Relaxed surfaces of Ho2InGe2 (P4/mbm)

Miller indices refer to the conventional cell with roughly a = 7.2 Å, c = 4.2 Å. A slab's termination, or an adsorbate's site, needn't be the most stable one. Unless it was free, the lattice is the bulk crystal's, which may come from another functional.

A (100) slab (16 Ge, 16 Ho and 8 In atoms), relaxed in r2SCAN:
40
Lattice="4.1528 0 0 0 14.6494 0 0 0 29.9894" pbc="T T F"
In 2.076 11.078 7.827
Ge 2.076 6.681 8.704
Ge 2.076 13.844 8.677
Ho 0 8.67 8.99
Ho 0 1.11 9.15
Ho 0 5.09 10.022
Ho 0 12.326 10.164
Ge 2.076 2.81 10.331
Ge 2.076 10.111 10.574
In 2.076 7.339 11.335
In 2.076 0.001 11.372
Ge 2.076 4.522 12.211
Ge 2.076 11.873 12.345
Ho 0 2.35 12.616
Ho 0 9.686 12.715
Ho 0 6.007 13.701
Ho 0 13.354 13.749
Ge 2.076 0.887 14.098
Ge 2.076 8.189 14.103
In 2.076 3.655 14.938
In 2.076 10.995 15.051
Ge 2.076 6.461 15.887
Ge 2.076 13.762 15.892
Ho 0 1.295 16.24
Ho 0 8.642 16.289
Ho 0 4.963 17.275
Ho 0 12.3 17.374
Ge 2.076 2.777 17.644
Ge 2.076 10.128 17.778
In 2.076 -0.001 18.618
In 2.076 7.311 18.654
Ge 2.076 4.538 19.415
Ge 2.076 11.84 19.658
Ho 0 2.323 19.825
Ho 0 9.559 19.967
Ho 0 13.54 20.839
Ho 0 5.979 21
Ge 2.076 0.805 21.312
Ge 2.076 7.969 21.285
In 2.076 3.572 22.163

A (100) slab (8 Ge, 8 Ho and 4 In atoms), relaxed in r2SCAN with the first 7 atoms held:
20
Lattice="4.1528 0 0 0 7.3247 0 0 0 29.1007" pbc="T T F"
Ge 2.076 4.551 12.221
Ho 0 2.356 12.639
Ho 0 6.018 13.688
Ge 2.076 0.889 14.106
In 2.076 3.662 14.995
Ge 2.076 6.436 15.883
Ho 0 1.307 16.302
In 2.076 3.81 7.749
Ge 2.076 6.629 8.605
Ho 0 1.339 8.883
Ho 0 5.084 10.059
Ge 2.076 2.783 10.462
In 2.076 0.018 11.288
Ho 0 4.966 17.331
Ge 2.076 2.803 17.738
In 2.076 7.316 18.625
Ge 2.076 4.518 19.605
Ho 0 2.309 19.929
Ho 0 6.181 20.816
Ge 2.076 0.749 21.271

A (210) slab (32 Ge, 32 Ho and 16 In atoms), relaxed in r2SCAN:
80
Lattice="4.1528 0 0 0 32.757 0 0 0 28.4428" pbc="T T F"
In 2.076 31.307 7.838
Ge 2.076 11.764 8.198
Ge 2.076 24.152 8.237
Ge 2.076 28.365 8.174
Ge 2.076 7.552 8.338
Ho 0 26.224 8.648
Ho 0 9.632 8.667
Ho 0 17.287 9.212
Ho 0 0.662 9.306
In 2.076 3.251 9.329
In 2.076 19.718 9.254
Ho 0 22.504 9.408
Ho 0 5.946 9.542
Ho 0 13.171 9.788
Ho 0 29.663 9.936
Ge 2.076 15.373 9.976
Ge 2.076 11.022 10.547
Ge 2.076 27.564 10.571
Ge 2.076 31.671 10.654
In 2.076 24.67 10.899
In 2.076 8.141 10.993
Ge 2.076 17.617 11.257
Ge 2.076 1.288 11.393
Ge 2.076 21.72 11.359
Ge 2.076 5.225 11.545
Ho 0 19.575 12.024
Ho 0 3.159 12.234
In 2.076 13.119 12.399
Ho 0 15.755 12.444
Ho 0 10.366 12.502
Ho 0 26.833 12.518
In 2.076 29.518 12.606
Ho 0 32.212 12.768
Ho 0 23.061 13.144
Ho 0 6.633 13.284
Ge 2.076 20.924 13.737
Ge 2.076 25.024 13.791
Ge 2.076 8.599 13.886
Ge 2.076 4.504 13.986
In 2.076 18.002 14.102
In 2.076 1.652 14.34
Ge 2.076 15.15 14.456
Ge 2.076 11.055 14.557
Ge 2.076 27.387 14.652
Ge 2.076 31.487 14.705
Ho 0 13.021 15.159
Ho 0 29.35 15.299
Ho 0 20.2 15.675
In 2.076 22.893 15.837
Ho 0 9.289 15.941
Ho 0 25.578 15.925
Ho 0 3.899 15.999
In 2.076 6.535 16.044
Ho 0 16.496 16.209
Ho 0 0.079 16.418
Ge 2.076 14.429 16.898
Ge 2.076 18.366 17.05
Ge 2.076 30.691 17.084
Ge 2.076 2.038 17.186
In 2.076 11.514 17.45
In 2.076 27.741 17.544
Ge 2.076 20.74 17.789
Ge 2.076 8.632 17.896
Ge 2.076 24.847 17.872
Ge 2.076 4.281 18.467
Ho 0 22.748 18.507
Ho 0 6.483 18.655
Ho 0 13.709 18.901
Ho 0 29.907 19.034
In 2.076 16.404 19.114
Ho 0 18.992 19.137
Ho 0 2.367 19.231
In 2.076 32.694 19.188
Ho 0 10.022 19.776
Ho 0 26.187 19.795
Ge 2.076 12.102 20.104
Ge 2.076 7.89 20.245
Ge 2.076 28.259 20.206
Ge 2.076 24.046 20.268
In 2.076 21.105 20.605

A (110) slab (12 Ge, 12 Ho and 6 In atoms), relaxed in r2SCAN:
30
Lattice="4.1528 0 0 0 10.3587 0 0 0 30.878" pbc="T T F"
In 2.076 10.354 7.877
Ho 0 2.32 8.528
Ge 2.076 7.776 9.069
Ge 2.076 3.886 9.857
Ho 0 6.002 10.214
Ge 2.076 1.392 10.388
Ho 0 9.578 10.364
Ge 2.076 7.791 11.587
Ho 0 2.695 12.094
In 2.076 5.194 12.758
In 2.076 0.015 12.89
Ho 0 7.76 13.639
Ge 2.076 2.591 14.175
Ho 0 0.755 15.439
Ho 0 4.434 15.439
Ge 2.076 6.484 15.439
Ge 2.076 9.006 15.439
Ge 2.076 2.591 16.703
Ho 0 7.76 17.239
In 2.076 0.015 17.988
In 2.076 5.194 18.12
Ho 0 2.695 18.784
Ge 2.076 7.791 19.291
Ge 2.076 1.392 20.49
Ho 0 9.578 20.514
Ho 0 6.002 20.664
Ge 2.076 3.886 21.021
Ge 2.076 7.776 21.809
Ho 0 2.32 22.35
In 2.076 10.354 23.001

A (310) slab (20 Ge, 20 Ho and 10 In atoms), relaxed in r2SCAN:
50
Lattice="4.1528 0 0 0 23.1627 0 0 0 25.7972" pbc="T T F"
Ge 2.076 20.7 7.875
Ho 0 13.785 7.961
Ho 0 9.656 8.097
Ge 2.076 7.675 8.21
Ge 2.076 1.707 8.282
In 2.076 16.193 8.278
In 2.076 4.683 8.38
Ge 2.076 11.745 8.474
Ho 0 22.701 8.534
Ho 0 18.928 8.842
Ge 2.076 13.856 9.997
Ho 0 6.635 10.073
Ho 0 2.831 10.197
In 2.076 9.267 10.538
Ge 2.076 0.658 10.58
In 2.076 20.878 10.588
Ge 2.076 17.87 10.675
Ho 0 11.884 10.97
Ho 0 15.686 11.05
Ge 2.076 4.7 11.225
Ge 2.076 6.947 12.316
Ho 0 22.851 12.422
Ho 0 18.994 12.584
Ge 2.076 11.005 12.84
In 2.076 2.316 12.899
In 2.076 13.898 12.899
Ge 2.076 16.79 12.957
Ho 0 8.801 13.213
Ho 0 4.944 13.375
Ge 2.076 20.848 13.481
Ge 2.076 23.096 14.573
Ho 0 12.109 14.747
Ho 0 15.911 14.827
Ge 2.076 9.925 15.123
Ge 2.076 3.975 15.217
In 2.076 6.917 15.209
In 2.076 18.529 15.259
Ho 0 1.802 15.6
Ho 0 21.16 15.724
Ge 2.076 13.939 15.8
Ho 0 8.867 16.955
Ho 0 5.095 17.263
Ge 2.076 16.051 17.323
In 2.076 23.112 17.417
Ge 2.076 2.926 17.515
In 2.076 11.603 17.519
Ge 2.076 20.12 17.587
Ho 0 18.139 17.7
Ho 0 14.01 17.837
Ge 2.076 7.095 17.922

A (211) slab (32 Ge, 32 Ho and 16 In atoms), relaxed in r2SCAN:
80
Lattice="11.0741 0 0 -4.8448 15.6456 0 0 0 25.6276" pbc="T T F"
In 1.747 0.559 7.75
Ge -1.395 7.743 8.543
Ge 1.69 15.567 8.54
Ge 5.271 3.833 8.595
In -0.876 4.902 8.647
Ge -2.677 11.697 8.564
Ho 1.458 7.214 8.72
In 2.226 12.719 8.677
Ho 4.511 15.035 8.722
Ho 7.141 6.14 8.92
Ho -0.827 14.011 8.87
Ho 2.196 3.595 9.141
Ho 5.283 11.453 9.129
Ge -3.944 13.789 9.133
Ge -0.337 1.992 9.239
Ge 4.028 5.913 9.175
Ge 2.759 9.845 9.242
Ho -0.209 10.363 9.435
Ho 7.766 2.535 9.458
In 7.581 9.239 9.547
In 4.518 1.421 9.756
Ho 4.718 8.203 10.917
Ho 1.566 0.362 11.12
Ge 9.649 0.845 11.233
Ge 8.432 4.777 11.175
Ge 1.695 8.671 11.204
Ge 0.46 12.619 11.158
Ho -0.884 7.246 11.453
Ho 2.212 15.085 11.459
Ho 5.37 4.44 11.61
In 2.277 5.83 11.57
Ho -2.593 12.276 11.564
In 5.342 13.674 11.554
Ge 7.182 6.872 11.816
Ge 5.992 10.753 11.828
Ge -0.77 14.702 11.812
Ge 2.857 2.943 11.914
Ho -0.16 3.505 12.037
Ho 2.947 11.33 12.006
In 7.798 2.42 12.841
In -0.185 10.226 12.787
Ho 4.666 1.315 13.622
Ho 7.774 9.14 13.591
Ge 4.757 9.702 13.714
Ge 1.621 1.892 13.799
Ge 0.432 5.773 13.812
Ge 3.539 13.589 13.816
Ho 2.244 8.205 14.018
Ho 10.207 0.369 14.063
In 5.337 6.815 14.057
In -2.573 14.616 14.073
Ho 8.498 5.399 14.175
Ho 0.557 13.206 14.168
Ge 5.919 3.975 14.423
Ge -2.035 11.8 14.394
Ge 7.154 0.027 14.47
Ge -0.818 7.868 14.453
Ho 6.048 12.283 14.507
Ho 2.896 4.442 14.711
In 3.095 11.224 15.872
In 0.033 3.406 16.081
Ho 7.823 2.282 16.193
Ho -0.152 10.11 16.17
Ge 4.855 2.8 16.386
Ge -3.123 10.653 16.389
Ho 2.33 1.192 16.498
Ge 3.586 6.733 16.452
Ho 5.417 9.05 16.486
Ge -4.361 14.501 16.495
Ho 0.473 6.505 16.708
Ho 3.596 14.279 16.758
Ho 6.156 5.432 16.908
Ho -1.742 13.255 16.906
In 8.489 7.743 16.98
Ge 2.343 8.813 17.032
In 0.544 15.572 16.951
Ge 10.291 0.949 17.064
Ge 9.009 4.903 17.084
Ge 1.08 12.724 17.087
In 5.867 12.086 17.877

A (201) slab (16 Ge, 16 Ho and 8 In atoms), relaxed in r2SCAN:
40
Lattice="7.3247 0 0 0 11.0741 0 0 0 24.9135" pbc="T T F"
Ge 4.565 5.167 7.702
Ge 6.422 10.704 7.702
Ho 5.01 2.166 8.024
In 0.016 4.611 8.02
Ho 5.977 7.703 8.024
In 3.647 10.148 8.02
Ho 1.285 1.414 8.748
Ho 2.377 6.951 8.748
Ge 2.767 3.946 8.919
Ge 0.895 9.483 8.919
Ge 6.507 2.858 10.376
Ge 4.48 8.395 10.376
Ho 4.968 5.332 10.729
Ho 6.019 10.869 10.729
In 3.673 2.18 11.015
In 7.314 7.717 11.015
Ho 1.315 4.632 11.473
Ho 2.347 10.169 11.473
Ge 0.871 1.614 11.74
Ge 2.791 7.151 11.74
Ge 4.533 0.463 13.173
Ge 6.454 6 13.173
Ho 6.009 2.982 13.44
Ho 4.978 8.519 13.44
In 3.652 5.434 13.898
In 0.01 10.971 13.898
Ho 2.357 2.282 14.185
Ho 1.305 7.819 14.185
Ge 0.817 4.756 14.537
Ge 2.845 10.293 14.537
Ge 4.557 3.668 15.995
Ge 6.43 9.205 15.995
Ho 4.947 0.663 16.166
Ho 6.04 6.2 16.166
In 7.309 3.003 16.893
Ho 2.314 5.448 16.89
In 3.678 8.54 16.893
Ho 1.348 10.985 16.89
Ge 2.76 2.447 17.212
Ge 0.902 7.984 17.212

A (221) slab (20 Ge, 20 Ho and 10 In atoms), relaxed in r2SCAN with the first 19 atoms held:
50
Lattice="10.3587 0 0 5.1793 9.7882 0 0 0 25.7301" pbc="T T F"
Ge 7.769 6.774 11.403
Ho 5.921 9.201 11.436
Ho 9.617 9.201 11.436
Ge 2.59 1.84 11.468
Ho 7.769 3.915 12.065
Ge 6.512 1.175 12.534
Ge 9.026 1.175 12.534
In 5.179 6.069 12.534
In 10.359 6.069 12.534
Ho 12.948 8.223 13.004
Ge 2.59 0.51 13.601
Ho 4.438 2.937 13.633
Ho 11.1 2.937 13.633
Ge 12.948 5.364 13.665
Ho 7.769 7.438 14.262
Ge 6.512 4.699 14.732
Ge 9.026 4.699 14.732
In 5.179 9.593 14.732
In 10.359 9.593 14.732
Ho 12.948 6.503 7.878
Ge 3.845 3.869 8.123
Ge 11.693 3.869 8.123
In 5.143 8.731 8.062
In 10.395 8.731 8.062
Ho 2.59 1.208 8.668
Ge 7.769 3.266 9.057
Ge 7.769 7.983 9.098
Ho 5.933 5.572 9.328
Ho 9.605 5.572 9.328
Ho 7.769 0.415 9.893
In 5.267 2.391 10.026
In 10.271 2.391 10.026
Ge 11.665 7.461 10.309
Ge 14.232 7.461 10.309
Ho 2.59 4.69 10.864
Ho 7.769 1.974 15.139
Ge 2.59 4.081 15.838
Ge 12.948 8.919 15.762
Ho 4.42 6.435 15.96
Ho 11.118 6.435 15.96
Ho 2.59 1.177 16.427
Ge 6.525 8.265 17.027
Ge 9.013 8.265 17.027
In 5.157 3.398 17.199
In 10.381 3.398 17.199
Ho 7.769 5.434 17.305
Ho 6.001 0.265 17.814
Ho 9.537 0.265 17.814
Ge 12.948 7.758 17.944
Ge 7.769 2.612 18.08
